Relaxed structures from a DFT study of these cases:
- a Si dangling bond (backed by two Ge and one Si) with added CH3 near the interface of HfO2/SiO2 on Si0.75Ge0.25(001) strained to Si
- a Si dangling bond (backed by two Ge and one Si) near the interface of HfO2/SiO2 on Si0.75Ge0.25(001) strained to Si

They can include metastable forms and reference structures, such as a clean host or a free molecule. Learned potentials proposed many of the starting structures, and made any amorphous part.

A periodic cell (CGe22H6Hf33O130Si100), relaxed in r2SCAN:
292
Lattice="10.8885 0 0 0 10.8885 0 1.0626 -0.3853 38.1647" pbc="T T T"
O 2.815 2.774 0.094
O 8.343 8.11 0.144
Si 4.038 3.857 0.229
H 10.777 5.401 0.244
Si 9.484 9.274 0.208
Si 2.053 7.109 0.283
Si 4.115 9.438 0.32
Si 1.575 1.745 0.352
Si 7.579 1.873 0.44
Si 7.228 6.961 0.421
Si 9.26 3.668 0.545
Si 0.266 8.149 1.5
Ge 2.84 0.077 1.574
Si 8.527 0.081 1.619
Si 5.711 2.788 1.591
Si 3.075 5.518 1.636
Ge 5.612 8.181 1.642
Ge 8.276 5.386 1.821
Ge 0.07 2.707 1.862
Si 4.325 1.395 2.944
Ge 1.575 4.213 3.013
Si 9.82 6.805 2.979
Si 1.532 9.524 2.986
Ge 7.039 9.633 2.967
Si 4.345 6.806 3.118
Si 9.756 1.255 3.229
Si 6.894 4.08 3.181
Si 5.627 0.046 4.381
Ge 2.962 2.753 4.371
Si 0.212 5.511 4.446
Si 2.922 8.198 4.381
Ge 8.422 8.183 4.359
Si 8.344 2.706 4.456
Si 5.642 5.477 4.544
Si 0.269 10.823 4.505
Si 1.605 1.374 5.807
Si 6.979 1.364 5.781
Si 4.263 4.113 5.822
Si 9.742 4.099 5.789
Si 7.053 6.842 5.827
Si 1.575 6.854 5.771
Si 9.752 9.514 5.812
Si 4.295 9.552 5.775
Si 2.975 0.046 7.174
Ge 8.364 0.004 7.161
Si 0.22 2.735 7.166
Ge 5.619 2.719 7.169
Ge 2.906 5.487 7.188
Si 8.416 5.479 7.178
Ge 11.08 8.139 7.196
Si 5.666 8.199 7.175
Si 9.747 1.376 8.54
Si 4.297 1.371 8.604
Si 1.545 4.105 8.566
Ge 7.008 4.126 8.554
Si 4.325 6.826 8.559
Si 9.729 6.795 8.618
Si 7.014 9.536 8.579
Ge 1.579 9.571 8.555
Si 5.695 0.029 9.949
Si 11.044 0.004 9.924
Si 2.951 2.793 9.917
Ge 8.367 2.705 9.962
Si 11.097 5.444 9.969
Si 5.638 5.471 9.958
Ge 2.97 8.179 9.97
Si 8.366 8.183 9.959
Si 1.557 1.397 11.149
Si 9.705 4.113 11.305
Si 1.566 6.807 11.339
Si 6.989 6.83 11.304
Si 4.377 9.564 11.305
Si 7.007 1.345 11.408
Si 4.314 4.115 11.37
Si 9.701 9.545 11.365
Ge 2.962 0.107 12.525
Ge 11.059 2.657 12.563
Si 2.979 5.533 12.716
Ge 8.336 5.475 12.71
Si 11.099 8.179 12.695
Si 8.339 -0.024 12.811
Si 5.664 2.731 12.775
Ge 5.684 8.19 12.763
Ge 1.565 4.072 13.9
Si 1.648 9.595 13.89
Si 4.291 1.329 14.093
Si 9.77 1.317 14.082
Si 9.746 6.848 14.094
Si 6.985 4.101 14.176
Si 4.237 6.91 14.198
Ge 7.035 9.523 14.363
Si 2.641 2.499 15.245
Si 10.92 5.21 15.249
Si 0.546 0.173 15.314
Si 8.712 2.967 15.335
Si 3.258 8.766 15.369
Si 5.054 10.415 15.419
Si 5.838 5.756 15.46
Si 8.251 7.831 15.638
O 1.57 1.372 15.759
O 9.818 4.098 15.817
O 7.061 6.748 15.904
H 0.801 5.819 16.355
O 3.067 3.302 16.591
O 8.17 2.192 16.67
O 11.184 10.239 16.719
H 5.293 -0.043 16.827
O 2.469 8.639 16.838
O 5.108 5.406 16.878
O 8.897 8.075 17.134
Si 1.27 9.354 17.691
Si 2.59 3.375 18.133
O 6.467 3.547 18.058
Si 7.852 2.713 18.168
O 1.063 3.966 18.242
O 10.026 5.902 18.167
Si 5.306 4.65 18.283
Si 9.782 7.491 18.37
O 11.215 8.242 18.394
O 9.219 3.461 18.665
O 2.682 1.896 18.754
O 3.82 4.218 18.806
Si 10.497 4.482 18.814
O 1.957 10.257 18.846
O 7.442 1.493 19.123
O 5.942 5.578 19.451
Si 2.059 0.75 19.689
O 8.995 7.73 19.798
O 11.444 1.272 20.048
O 6.657 10.065 20.14
Si 7.522 0.54 20.411
O 10.723 4.731 20.386
O 9.117 0.25 20.601
O 2.918 0.562 21.04
Si 6.377 5.184 20.964
Si 10.38 1.027 21.214
O 7.821 4.526 21.237
Si 9.186 7.985 21.391
Hf 5.988 8.794 21.469
O 5.273 4.15 21.59
O 6.373 6.655 21.671
O 10.355 8.95 21.749
O 7.063 1.207 21.802
O 3.24 5.75 21.819
Hf 9.706 4.457 21.988
O 4.137 8.223 22.042
O 10.02 2.41 22.059
O 9.313 6.574 22.244
O 7.845 8.565 22.216
O 2.84 3.133 22.322
Si 3.877 4.356 22.346
O 1.537 7.689 22.308
O 11.037 0.275 22.494
Si 3.001 7.176 22.527
O 5.38 10.271 22.732
Hf 3.137 1.025 22.948
O 11.281 4.807 23.303
Hf 0.683 9.227 23.284
O 2.574 9.946 23.45
Hf 7.569 6.628 23.491
Hf 6.566 0.843 23.689
O 4.892 1.952 23.74
O 1.579 1.806 23.893
O 3.828 4.591 24.004
O 6.457 4.999 23.972
Hf 10.423 1.532 24.114
O 8.848 4.856 24.109
O 8.396 1.974 24.161
O 3.334 7.197 24.203
O 5.867 7.607 24.198
Hf 1.834 3.82 24.329
Hf 4.427 9.184 24.281
O 11.452 7.82 24.817
Hf 10.419 6.026 24.887
O 8.72 7.447 24.942
O 10.622 10.593 24.889
O 6.209 10.139 25.044
Hf 5.026 5.914 25.137
O 3.704 0.33 25.213
Hf 7.492 3.598 25.165
O 10.986 3.066 25.413
O 1.368 5.472 25.624
O 6.569 1.662 25.702
Hf 4.53 2.191 25.877
O 2.705 3.003 26.056
O 5.576 4.003 26.083
Hf 2.144 7.308 26.166
O 3.703 8.764 26.185
O 6.689 6.26 26.472
O 3.748 6.014 26.663
O 8.59 9.761 26.676
O 9.777 5.986 26.761
Hf 6.807 -0.252 26.908
Hf 8.286 7.576 26.934
Hf 10.508 10.411 26.943
O 1.44 0.766 26.999
O 1.266 9.109 27.023
O 7.984 3.745 27.059
Hf 3.004 10.465 27.056
O 9.91 1.444 27.186
Hf 0.924 2.706 27.309
O 4.677 0.88 27.507
O 6.481 8.803 27.698
Hf 6.495 4.903 28.039
O 1.934 6.895 28.228
O 9.958 7.934 28.175
O 7.254 1.123 28.343
O 10.376 3.902 28.351
Hf 8.863 2.485 28.531
O 2.224 3.782 28.474
O 4.889 3.653 28.599
Hf 3.364 5.461 28.648
O 8.006 6.161 28.696
Hf 9.938 5.842 28.902
O 5.214 6.372 28.996
O 2.746 9.719 29.019
O 10.603 10.325 29.027
Hf 0.815 8.501 29.132
Hf 5.586 1.872 29.354
O 0.909 1.853 29.5
Hf 5.76 8.311 29.526
O 7.279 3.454 29.556
O 5.403 10.47 29.805
O 3.716 1.494 30.048
O 11.053 6.92 30.267
O 9.261 1.869 30.427
Hf 2.343 2.954 30.35
O 2.905 5.095 30.537
O 7.376 8.187 30.507
Hf 10.88 0.476 30.74
Hf 3.601 10.354 30.661
O 9.512 4.662 30.867
O 4.383 8.447 31.008
O 0.884 9.346 31.043
O 5.823 2.504 31.391
Hf 7.907 3.221 31.548
O 1.923 0.845 31.757
O 1.033 3.68 31.786
Si 10.551 4.489 32.082
Si 7.693 8.38 32.079
O 3.468 3.357 32.235
O 7.071 4.903 32.254
Hf 11.143 7.848 32.294
O 9.853 0.079 32.43
O 2.37 7.191 32.397
O 9.149 7.816 32.359
O 7.437 9.925 32.454
Hf 2.486 5.166 32.612
Si 4.805 2.584 32.67
O 7.765 1.675 32.77
O 11.203 5.787 32.777
O 3.201 9.817 32.817
O 6.472 7.568 32.883
O 4.242 1.096 33.035
Si 8.376 0.221 33.069
Si 2.731 0.447 33.136
O 4.703 5.918 33.081
Hf 4.049 7.932 33.067
O 9.725 3.535 33.152
Si 6.35 5.92 33.246
O 5.407 3.294 34.01
O 11.174 8.708 34.082
O 1.915 0.716 34.469
O 2.431 5.206 34.576
O 8.22 0.036 34.693
O 7.138 5.857 34.676
Si 9.928 3.382 34.813
O 3.424 7.639 34.931
O 11.438 2.798 35.172
O 9.587 4.875 35.324
O 8.719 2.491 35.366
O 9.264 7.434 35.404
O 3.436 2.516 35.478
Si 5.068 2.765 35.533
Si 10.752 8.129 35.521
Si 1.912 1.906 35.581
Si 8.468 6.037 35.603
Si 2.469 6.476 35.576
Si 7.759 1.214 35.698
O 6.144 1.525 35.667
O 11.847 6.992 35.882
O 5.413 3.761 36.779
O 10.796 9.203 36.769
H 11.047 4.934 36.86
O 2.953 5.938 37.029
O 1.827 1.247 37.062
O 7.916 5.93 37.127
O 8.132 0.79 37.203
H 1.466 3.818 37.264
H 5.845 9.643 37.294
C 11.475 4.326 37.643
O 4.057 7.974 37.986

A periodic cell (CGe22H6Hf33O130Si100), relaxed in r2SCAN:
292
Lattice="10.8885 0 0 0 10.8885 0 1.0626 -0.3853 38.1647" pbc="T T T"
O 2.815 2.774 0.1
O 8.345 8.108 0.149
Si 4.041 3.855 0.234
H 10.782 5.396 0.246
Si 9.486 9.271 0.213
Si 2.055 7.106 0.288
Si 4.117 9.437 0.325
Si 1.576 1.744 0.358
Si 7.581 1.87 0.446
Si 7.23 6.959 0.427
Si 9.261 3.665 0.55
Si 0.268 8.147 1.505
Ge 2.841 0.076 1.579
Si 8.529 0.079 1.625
Si 5.713 2.785 1.597
Si 3.078 5.515 1.641
Ge 5.614 8.179 1.647
Ge 8.278 5.384 1.826
Ge 0.071 2.705 1.868
Si 4.328 1.393 2.949
Ge 1.578 4.21 3.019
Si 9.823 6.801 2.984
Si 1.534 9.521 2.992
Ge 7.041 9.63 2.972
Si 4.348 6.804 3.123
Si 9.759 1.252 3.235
Si 6.896 4.077 3.186
Si 5.629 0.043 4.387
Ge 2.965 2.749 4.377
Si 2.924 8.195 4.386
Ge 8.424 8.18 4.364
Si 8.347 2.703 4.461
Si 0.215 5.508 4.451
Si 5.644 5.474 4.549
Si 0.271 10.82 4.51
Si 1.607 1.371 5.812
Si 6.98 1.361 5.786
Si 4.265 4.11 5.827
Si 9.744 4.096 5.795
Si 7.054 6.839 5.832
Si 1.577 6.851 5.777
Si 4.297 9.549 5.781
Si 9.754 9.512 5.818
Si 2.977 0.043 7.18
Ge 8.365 0.002 7.167
Si 0.222 2.732 7.172
Ge 5.62 2.716 7.174
Ge 2.908 5.484 7.193
Si 8.418 5.476 7.184
Ge 11.081 8.136 7.201
Si 5.668 8.196 7.18
Si 9.749 1.373 8.545
Si 4.299 1.368 8.609
Si 1.547 4.102 8.572
Ge 7.011 4.123 8.559
Si 4.327 6.823 8.565
Si 9.731 6.792 8.624
Si 7.016 9.533 8.585
Ge 1.581 9.568 8.56
Si 11.046 0.001 9.929
Si 2.953 2.79 9.922
Si 5.697 0.026 9.954
Ge 8.369 2.702 9.967
Si 11.099 5.441 9.975
Si 5.641 5.468 9.963
Ge 2.972 8.177 9.975
Si 8.368 8.18 9.964
Si 1.559 1.394 11.155
Si 9.707 4.109 11.311
Si 1.568 6.804 11.344
Si 6.992 6.827 11.31
Si 4.379 9.561 11.31
Si 7.009 1.342 11.413
Si 4.316 4.112 11.375
Si 9.703 9.542 11.371
Ge 2.964 0.104 12.531
Ge 11.061 2.654 12.568
Si 2.981 5.53 12.721
Ge 8.338 5.472 12.716
Si 11.102 8.176 12.7
Si 8.342 -0.027 12.817
Si 5.666 2.728 12.781
Ge 5.687 8.188 12.769
Ge 1.568 4.068 13.905
Si 1.65 9.591 13.896
Si 4.293 1.327 14.098
Si 9.772 1.313 14.087
Si 9.748 6.845 14.099
Si 6.987 4.098 14.181
Si 4.24 6.907 14.204
Ge 7.037 9.52 14.369
Si 0.549 0.17 15.32
Si 2.644 2.496 15.25
Si 8.714 2.964 15.34
Si 10.923 5.206 15.254
Si 3.26 8.762 15.374
Si 5.057 10.412 15.424
Si 5.841 5.753 15.465
Si 8.254 7.828 15.643
O 1.573 1.368 15.764
O 9.821 4.095 15.822
O 7.065 6.744 15.909
H 0.804 5.816 16.36
O 3.07 3.299 16.596
O 8.174 2.188 16.676
O 11.187 10.236 16.725
H 5.296 -0.046 16.832
O 2.472 8.636 16.843
O 5.11 5.404 16.883
O 8.9 8.071 17.139
Si 1.273 9.351 17.697
Si 2.593 3.372 18.139
O 6.472 3.545 18.061
Si 7.855 2.71 18.173
O 1.067 3.963 18.248
O 10.029 5.898 18.172
Si 5.31 4.647 18.287
Si 9.785 7.488 18.376
O 11.218 8.238 18.399
O 9.223 3.457 18.671
O 2.685 1.893 18.759
O 3.824 4.214 18.811
Si 10.501 4.479 18.82
O 1.96 10.254 18.852
O 7.444 1.492 19.129
O 5.945 5.574 19.456
Si 2.063 0.747 19.694
O 8.998 7.727 19.803
O 0.56 1.268 20.054
O 6.66 10.062 20.145
Si 7.525 0.537 20.416
O 10.726 4.727 20.392
O 9.121 0.247 20.605
O 2.922 0.559 21.045
Si 6.38 5.181 20.969
Si 10.384 1.024 21.219
O 7.824 4.523 21.242
Si 9.189 7.982 21.396
Hf 5.991 8.791 21.474
O 5.276 4.147 21.596
O 6.375 6.652 21.676
O 7.067 1.203 21.807
O 3.242 5.746 21.824
O 10.357 8.947 21.755
Hf 9.709 4.454 21.993
O 4.14 8.22 22.046
O 10.022 2.407 22.064
O 9.316 6.571 22.249
O 7.847 8.562 22.222
O 2.843 3.129 22.327
O 1.54 7.686 22.313
Si 3.88 4.353 22.351
O 11.04 0.272 22.499
Si 3.004 7.173 22.531
O 5.383 10.267 22.737
Hf 3.14 1.022 22.953
O 11.284 4.804 23.309
Hf 0.686 9.224 23.289
Hf 7.572 6.625 23.497
O 2.577 9.943 23.455
Hf 6.569 0.84 23.695
O 4.895 1.949 23.745
O 1.582 1.803 23.898
O 3.831 4.588 24.009
O 6.46 4.995 23.978
Hf 10.426 1.528 24.119
O 8.85 4.853 24.114
O 8.399 1.971 24.167
O 3.337 7.194 24.207
O 5.87 7.604 24.204
Hf 1.837 3.817 24.335
Hf 4.43 9.181 24.286
O 11.454 7.817 24.822
Hf 10.422 6.022 24.892
O 8.723 7.444 24.947
O 10.624 10.59 24.894
O 6.211 10.136 25.05
Hf 5.028 5.91 25.142
O 3.707 0.327 25.218
Hf 7.494 3.595 25.171
O 10.989 3.062 25.418
O 1.37 5.468 25.629
O 6.572 1.659 25.707
Hf 4.532 2.188 25.883
O 2.707 3 26.061
O 5.579 4 26.089
Hf 2.147 7.305 26.171
O 3.705 8.761 26.19
O 6.692 6.257 26.477
O 3.751 6.011 26.669
O 8.593 9.758 26.682
O 9.779 5.982 26.766
Hf 6.809 -0.256 26.913
Hf 8.288 7.573 26.939
Hf 10.511 10.408 26.949
O 1.443 0.763 27.004
O 1.268 9.106 27.028
O 7.986 3.742 27.065
Hf 3.007 10.462 27.061
O 9.912 1.44 27.192
Hf 0.927 2.702 27.315
O 4.68 0.876 27.512
O 6.483 8.799 27.703
Hf 6.497 4.899 28.044
O 1.936 6.892 28.233
O 9.961 7.931 28.18
O 7.256 1.12 28.349
O 10.379 3.899 28.357
Hf 8.866 2.482 28.536
O 2.227 3.779 28.479
O 4.892 3.65 28.604
Hf 3.367 5.458 28.653
O 8.009 6.158 28.701
Hf 9.941 5.839 28.907
O 5.216 6.369 29.001
O 2.748 9.715 29.024
O 10.606 10.321 29.032
Hf 0.818 8.497 29.138
Hf 5.588 1.869 29.359
O 0.912 1.849 29.505
Hf 5.763 8.308 29.532
O 7.282 3.451 29.562
O 5.406 10.467 29.811
O 3.719 1.491 30.054
O 11.056 6.917 30.272
O 9.264 1.866 30.432
Hf 2.345 2.951 30.355
O 2.907 5.091 30.543
O 7.379 8.184 30.512
Hf 10.883 0.473 30.746
Hf 3.603 10.35 30.666
O 9.515 4.659 30.872
O 4.385 8.444 31.013
O 0.888 9.343 31.048
O 5.826 2.5 31.397
Hf 7.91 3.217 31.554
O 1.925 0.842 31.763
O 1.036 3.677 31.791
Si 10.554 4.486 32.087
Si 7.696 8.376 32.084
O 3.471 3.354 32.24
O 7.074 4.9 32.26
Hf 11.146 7.845 32.299
O 9.856 0.076 32.436
O 2.373 7.187 32.403
O 9.152 7.812 32.364
O 7.44 9.921 32.46
Hf 2.489 5.162 32.617
Si 4.808 2.58 32.675
O 7.767 1.671 32.776
O 11.206 5.784 32.782
O 3.204 9.813 32.823
O 6.475 7.564 32.889
O 4.244 1.093 33.041
Si 8.379 0.217 33.074
Si 2.734 0.444 33.142
O 4.707 5.914 33.087
Hf 4.053 7.928 33.072
O 9.727 3.532 33.156
Si 6.353 5.916 33.252
O 5.409 3.291 34.016
O 11.178 8.704 34.088
O 1.918 0.712 34.475
O 2.435 5.203 34.581
O 8.223 0.032 34.699
O 7.141 5.854 34.682
Si 9.931 3.378 34.818
O 3.428 7.635 34.936
O 11.441 2.794 35.176
O 9.59 4.871 35.329
O 8.723 2.487 35.373
O 9.268 7.431 35.41
O 3.439 2.513 35.484
Si 5.071 2.762 35.538
Si 10.756 8.125 35.526
Si 1.915 1.903 35.587
Si 8.472 6.033 35.609
Si 2.473 6.473 35.582
Si 7.763 1.211 35.704
O 6.147 1.522 35.673
O 11.851 6.989 35.888
O 5.417 3.757 36.784
O 10.799 9.2 36.774
H 11.053 4.926 36.86
O 2.957 5.934 37.034
O 1.829 1.245 37.068
O 7.919 5.927 37.133
O 8.135 0.786 37.208
H 1.468 3.807 37.271
H 5.846 9.642 37.299
C 11.478 4.32 37.647
O 4.06 7.971 37.991

A periodic cell (CGe22H6Hf33O130Si100), relaxed in HSE06:
292
Lattice="10.8885 0 0 0 10.8885 0 1.0626 -0.3853 38.1647" pbc="T T T"
O 2.805 2.766 0.112
Si 4.028 3.845 0.235
O 8.328 8.109 0.162
Si 9.473 9.264 0.213
H 10.757 5.383 0.263
Si 2.037 7.102 0.282
Si 4.094 9.431 0.32
Si 1.566 1.738 0.358
Si 7.215 6.96 0.425
Si 7.565 1.869 0.451
Si 9.239 3.658 0.564
Si 0.253 8.14 1.504
Ge 2.826 0.07 1.58
Si 8.515 0.074 1.619
Si 5.698 2.781 1.6
Si 3.063 5.511 1.633
Ge 5.593 8.175 1.643
Ge 8.258 5.381 1.829
Ge 0.055 2.698 1.867
Si 4.314 1.387 2.946
Ge 1.562 4.209 3.011
Si 9.809 6.798 2.98
Si 1.517 9.515 2.988
Ge 7.024 9.628 2.964
Si 4.33 6.796 3.118
Si 9.742 1.243 3.232
Si 6.876 4.073 3.187
Si 5.613 0.04 4.38
Ge 2.949 2.746 4.367
Si 0.198 5.504 4.444
Si 2.909 8.191 4.377
Ge 8.407 8.177 4.353
Si 8.332 2.699 4.451
Si 5.626 5.471 4.546
Si 0.257 10.814 4.505
Si 1.591 1.368 5.802
Si 6.965 1.358 5.773
Si 4.247 4.106 5.818
Si 9.728 4.091 5.783
Si 1.562 6.848 5.763
Si 7.039 6.836 5.822
Si 4.282 9.545 5.769
Si 9.738 9.507 5.807
Si 2.963 0.041 7.165
Ge 8.35 -0.001 7.152
Si 0.207 2.729 7.158
Ge 5.605 2.712 7.161
Ge 2.891 5.481 7.18
Si 8.404 5.473 7.169
Ge 11.066 8.132 7.188
Si 5.653 8.194 7.166
Si 9.735 1.37 8.528
Ge 6.995 4.12 8.543
Si 4.313 6.82 8.547
Ge 1.566 9.566 8.543
Si 4.283 1.364 8.595
Si 1.53 4.099 8.556
Si 9.715 6.787 8.609
Si 7 9.53 8.569
Si 5.683 0.023 9.936
Si 11.03 -0.001 9.909
Ge 8.354 2.698 9.95
Si 2.938 2.789 9.902
Si 5.624 5.466 9.943
Si 8.353 8.178 9.943
Si 11.085 5.438 9.957
Ge 2.958 8.175 9.957
Si 1.543 1.391 11.129
Si 9.694 4.108 11.289
Si 1.554 6.802 11.323
Si 6.975 6.826 11.283
Si 9.688 9.539 11.347
Si 4.368 9.559 11.29
Si 6.993 1.339 11.394
Si 4.3 4.11 11.352
Ge 2.95 0.104 12.504
Ge 11.046 2.649 12.544
Si 2.972 5.533 12.696
Ge 8.322 5.473 12.687
Ge 5.676 8.185 12.746
Si 11.086 8.174 12.674
Si 8.328 -0.031 12.791
Si 5.649 2.726 12.755
Ge 1.556 4.069 13.874
Si 1.636 9.588 13.865
Si 4.279 1.326 14.071
Si 9.756 1.309 14.061
Si 6.972 4.099 14.148
Si 9.731 6.846 14.069
Si 4.23 6.906 14.181
Ge 7.027 9.516 14.343
Si 2.628 2.495 15.221
Si 10.901 5.203 15.216
Si 0.537 0.168 15.286
Si 8.694 2.962 15.305
Si 3.25 8.764 15.339
Si 5.834 5.752 15.44
Si 5.045 10.409 15.387
Si 8.242 7.826 15.621
O 1.557 1.368 15.719
O 9.798 4.094 15.772
O 7.055 6.743 15.877
H 0.772 5.806 16.331
O 8.152 2.196 16.644
O 3.044 3.292 16.571
O 11.185 10.24 16.692
H 5.282 -0.053 16.796
O 2.47 8.647 16.811
O 5.116 5.391 16.858
O 8.891 8.066 17.115
Si 1.271 9.359 17.663
Si 7.847 2.71 18.145
Si 2.575 3.376 18.112
O 6.456 3.532 18.054
O 1.055 3.976 18.228
O 10.032 5.91 18.159
Si 5.301 4.639 18.265
Si 9.784 7.497 18.351
O 11.214 8.248 18.362
O 9.209 3.471 18.627
O 2.656 1.902 18.74
O 3.812 4.212 18.775
Si 10.489 4.484 18.797
O 1.954 10.26 18.82
O 7.458 1.488 19.103
O 5.93 5.563 19.438
Si 2.045 0.749 19.669
O 9.009 7.742 19.782
O 11.427 1.25 20.035
O 6.646 10.069 20.12
Si 7.513 0.539 20.394
O 10.698 4.712 20.37
O 9.103 0.244 20.602
O 2.904 0.571 21.017
Si 6.358 5.18 20.953
Si 10.369 1.018 21.205
O 7.798 4.526 21.239
Si 9.178 7.978 21.378
Hf 5.976 8.789 21.442
O 5.251 4.158 21.583
O 6.351 6.652 21.654
O 7.045 1.205 21.78
O 3.222 5.758 21.82
O 10.333 8.939 21.774
O 10.011 2.402 22.047
Hf 9.688 4.452 21.977
O 4.133 8.224 22.033
O 9.295 6.564 22.221
O 7.827 8.548 22.188
O 2.827 3.145 22.321
Si 3.861 4.367 22.343
O 1.536 7.704 22.302
O 11.027 0.272 22.485
Si 2.995 7.187 22.522
O 5.395 10.251 22.723
Hf 3.113 1.032 22.925
O 11.253 4.798 23.299
Hf 0.679 9.232 23.284
O 2.576 9.955 23.435
Hf 7.553 6.626 23.474
Hf 6.556 0.843 23.669
O 4.868 1.931 23.721
O 1.563 1.816 23.872
O 3.816 4.597 23.998
O 6.445 5.001 23.974
Hf 10.414 1.538 24.099
O 8.383 1.978 24.15
O 8.83 4.858 24.096
O 3.327 7.207 24.195
O 5.857 7.6 24.197
Hf 1.82 3.825 24.325
Hf 4.424 9.188 24.274
O 11.44 7.823 24.812
Hf 10.402 6.028 24.875
O 8.705 7.434 24.928
O 10.618 10.607 24.883
O 6.199 10.15 25.039
Hf 5.017 5.911 25.138
O 3.691 0.327 25.217
Hf 7.476 3.602 25.163
O 10.981 3.058 25.407
O 1.352 5.479 25.604
O 6.551 1.67 25.674
Hf 4.514 2.182 25.856
O 2.691 3.001 26.041
O 5.562 4.001 26.08
Hf 2.134 7.31 26.16
O 3.686 8.768 26.174
O 6.677 6.258 26.473
O 3.732 6.019 26.658
O 8.588 9.76 26.667
O 9.764 5.99 26.751
Hf 6.807 -0.25 26.898
Hf 8.28 7.571 26.926
Hf 10.506 10.421 26.938
O 1.435 0.765 27.003
O 1.258 9.112 27.022
O 7.963 3.744 27.059
Hf 2.997 10.464 27.058
O 9.908 1.449 27.193
Hf 0.914 2.703 27.306
O 4.67 0.891 27.496
O 6.484 8.813 27.698
Hf 6.488 4.907 28.041
O 1.922 6.894 28.217
O 9.952 7.923 28.17
O 7.24 1.132 28.328
O 10.365 3.904 28.344
Hf 8.852 2.49 28.529
O 2.218 3.777 28.468
O 4.885 3.668 28.612
Hf 3.356 5.459 28.642
O 8 6.164 28.688
Hf 9.932 5.847 28.893
O 5.199 6.384 28.989
O 2.741 9.714 29.022
O 10.598 10.319 29.017
Hf 11.694 8.5 29.126
Hf 5.576 1.875 29.347
O 0.9 1.854 29.507
Hf 5.757 8.32 29.525
O 7.271 3.451 29.559
O 5.39 10.472 29.79
O 3.712 1.496 30.046
Hf 2.336 2.956 30.347
O 11.044 6.92 30.259
O 9.245 1.86 30.418
O 2.886 5.089 30.527
O 7.367 8.2 30.512
Hf 10.868 0.471 30.734
Hf 3.597 10.358 30.66
O 9.514 4.644 30.878
O 4.391 8.462 31.015
O 0.864 9.342 31.035
O 5.823 2.491 31.395
Hf 7.903 3.215 31.55
O 1.918 0.832 31.754
O 1.039 3.677 31.792
Si 10.555 4.48 32.087
Si 7.694 8.384 32.079
O 3.475 3.364 32.219
O 7.069 4.896 32.265
O 9.149 7.819 32.349
Hf 11.139 7.843 32.291
O 9.849 0.081 32.427
O 2.375 7.192 32.395
O 7.44 9.924 32.465
Hf 2.488 5.168 32.606
Si 4.8 2.58 32.666
O 7.772 1.674 32.773
O 11.209 5.784 32.764
O 3.201 9.818 32.816
O 6.481 7.566 32.884
O 4.226 1.097 33.026
Si 8.379 0.221 33.073
Si 2.722 0.444 33.134
O 4.713 5.928 33.083
Hf 4.051 7.933 33.07
O 9.739 3.534 33.166
Si 6.357 5.922 33.249
O 5.391 3.281 34.012
O 11.163 8.694 34.084
O 1.91 0.715 34.466
O 2.436 5.216 34.568
O 8.224 0.036 34.696
O 7.142 5.86 34.677
Si 9.935 3.376 34.824
O 3.429 7.64 34.932
O 11.443 2.792 35.185
O 9.578 4.863 35.338
O 8.734 2.478 35.374
O 9.269 7.42 35.412
O 3.437 2.496 35.486
Si 5.065 2.75 35.535
Si 10.753 8.119 35.524
Si 1.912 1.894 35.587
Si 8.467 6.031 35.611
Si 2.474 6.479 35.573
Si 7.764 1.212 35.701
O 6.151 1.522 35.661
O 11.854 6.993 35.881
O 5.406 3.737 36.786
O 10.791 9.186 36.777
H 11.02 4.921 36.879
O 2.946 5.937 37.027
O 1.83 1.233 37.064
O 7.908 5.933 37.13
O 8.122 0.796 37.209
H 1.435 3.797 37.279
H 5.821 9.635 37.293
C 11.45 4.312 37.66
O 4.031 7.973 37.995
